Relaxed structures: Pm-3m YMg(110) on Fm-3m Ca(100)

3 cells of YMg(110) on 4 of Ca(100), with [1-10] along [001]; the film is strained by +3.3% and −2.6% in the plane and +0.6% along its normal. The learned potential PET-MAD placed the film on the substrate, for up to three pairs of terminations. DFT then relaxed up to 6 Å on each side of the interface, with the rest of the substrate held and the rest of the film rigid, and the same atoms of each slab alone.

The interface (20 Ca, 15 Mg and 15 Y atoms), relaxed in r2SCAN+rVV10:
50
Lattice="3.928 3.928 0 -7.8559 7.8559 0 0 0 38.4" pbc="T T F"
Ca -0.001 3.919 6.757
Ca -3.929 7.847 6.757
Ca -0.001 7.847 6.757
Ca -3.929 11.775 6.757
Ca 1.961 1.96 9.441
Ca -1.967 5.888 9.441
Ca 1.961 5.888 9.441
Ca -1.967 9.816 9.441
Ca 0 0 12.201
Ca -3.928 3.928 12.201
Ca 0 3.928 12.201
Ca -3.928 7.856 12.201
Ca -1.951 1.973 14.97
Ca 1.954 1.961 14.97
Ca -1.957 5.896 14.956
Ca -1.975 9.818 14.959
Ca -3.902 3.946 17.756
Ca 3.874 3.883 17.799
Ca 0.061 4.003 17.8
Ca -3.96 7.825 17.758
Mg -0.708 6.372 20.64
Mg 1.985 3.829 20.683
Mg -3.174 9.189 20.658
Y -1.382 3.101 20.881
Y -3.901 5.822 20.94
Y -6.43 8.5 20.918
Y 0.651 5.132 23.428
Y -1.946 7.769 23.424
Y -4.548 10.401 23.442
Mg 0.012 1.878 23.536
Mg -2.596 4.485 23.544
Mg -5.223 7.115 23.556
Y -1.293 3.183 26.191
Mg 1.98 3.838 26.191
Y -3.912 5.802 26.191
Mg -0.638 6.457 26.191
Y -6.53 8.421 26.191
Mg -3.257 9.075 26.191
Mg 0.022 1.881 28.84
Mg -2.596 4.499 28.84
Mg -5.215 7.118 28.84
Y 0.669 5.15 28.939
Y -1.949 7.769 28.939
Y -4.568 10.388 28.939
Y -1.294 3.188 31.452
Y -3.913 5.806 31.452
Y -6.532 8.425 31.452
Mg 1.981 3.847 31.653
Mg -0.638 6.465 31.653
Mg -3.257 9.084 31.653

The strained slab of Pm-3m YMg(110) alone (15 Mg and 15 Y atoms), relaxed in r2SCAN+rVV10:
30
Lattice="3.928 3.928 0 -7.8559 7.8559 0 0 0 24" pbc="T T F"
Mg 1.979 3.837 6.478
Mg -0.639 6.456 6.478
Mg -3.258 9.075 6.478
Y -1.294 3.183 6.768
Y -3.912 5.801 6.768
Y -6.531 8.42 6.768
Y 0.671 5.148 9.205
Y -1.948 7.767 9.205
Y -4.566 10.385 9.205
Mg 0.017 1.875 9.374
Mg -2.602 4.493 9.374
Mg -5.22 7.112 9.373
Y -1.297 3.178 12.007
Mg 1.976 3.833 12.007
Y -3.916 5.797 12.007
Mg -0.642 6.451 12.007
Y -6.534 8.415 12.007
Mg -3.261 9.07 12.007
Mg 0.018 1.875 14.656
Mg -2.601 4.494 14.656
Mg -5.219 7.112 14.656
Y 0.665 5.145 14.755
Y -1.953 7.763 14.755
Y -4.572 10.382 14.755
Y -1.299 3.182 17.268
Y -3.917 5.801 17.268
Y -6.536 8.419 17.268
Mg 1.976 3.841 17.469
Mg -0.642 6.46 17.469
Mg -3.261 9.079 17.469
